Crystal record: Sr2Br2ClI (P3m1)

Sr2Br2ClI was modelled from Sr2Br3I (P-6m2; itself a randomly generated crystal) by replacing 33.3% of the Br by Cl in an ordered pattern.

Structure relaxed by r2SCAN in the program VASP. Also run on that structure: the hybrid HSE06@PBE (GPAW). Relaxed separately: LDA (VASP).

Computing times, on virtual CPUs of a shared server
Method | k-points | One run
r2SCAN (VASP) | 6×6×2 | not given
r2SCAN (GPAW) | 6×6×2 | 4 min on 2 CPUs
LDA (VASP) | 6×6×2 | not given
TPSS (Quantum ESPRESSO) | 6×6×2 | not given
GLLB-SC (GPAW) | 6×6×2 | 71 s on 2 CPUs
HSE06@PBE (GPAW) | 4×4×1 | 55 s on 2 CPUs
One run is the wall time to compute the 6-atom cell from scratch, at fixed geometry with those k-points, plus any analysis of its bands, orbitals and charges, which differs between methods.

A machine-learned potential finds that this structure, once disturbed, distorts and gains at least 110 meV per atom. Spin-orbit coupling is left out of the properties listed below, though the crystal holds I. The formation energy's elemental references include the Br2 molecule and the I2 molecule.

The crystal is trigonal (P3m1). Its primitive cell in POSCAR format:
Sr2Br2ClI
1.0
2.5808 0 4.4701
-5.1616 0 0
0 -12.1852 0
Cl Br Sr I
1 2 2 1
Direct
0.3333 0.6667 0.2386
0.6667 0.3333 0.9999
0.3333 0.6667 0.7628
0.6667 0.3333 0.7592
0.6667 0.3333 0.24
0.6667 0.3333 0.4995

Property | r2SCAN | HSE06@PBE | LDA
Band gap (eV) | 3.57 | 3.99 | 2.88
Formation energy (eV/atom) | −2.279 | n/a | −2.145
Volume per atom (Å³) | 46.86 | n/a | 43.31
Harmonic-mean electron mass (m_e) | 0.454 | n/a | 0.413
Harmonic-mean hole mass (m_e) | 2.67 | n/a | 2.13

In r2SCAN the gap is direct; the valence edge is mainly I p; the conduction edge is mainly Sr s and Br s. GLLB-SC in the program GPAW disagrees on the band gap, giving 6.81 eV.

At 0 K, LDA finds a vibration that is very soft or unstable.